Relaxed crystal structures

BaBeS2 (I-4m2), relaxed in r2SCAN+rVV10:
{"group": "I-4m2", "cell": {"a": 3.69, "c": 12.114}, "sites": [["Ba", "2a", 0, 0, 0], ["Be", "2c", 0, 0.5, 0.25], ["S", "4e", 0, 0, 0.3471]]}

BaTeS2 (P-421m), relaxed in r2SCAN:
{"group": "P-42_1m", "cell": {"a": 7.344, "c": 4.1}, "sites": [["Ba", "2a", 0, 0, 0], ["Te", "2c", 0, 0.5, 0.1449], ["S", "4e", 0.1903, 0.6903, 0.4908]]}
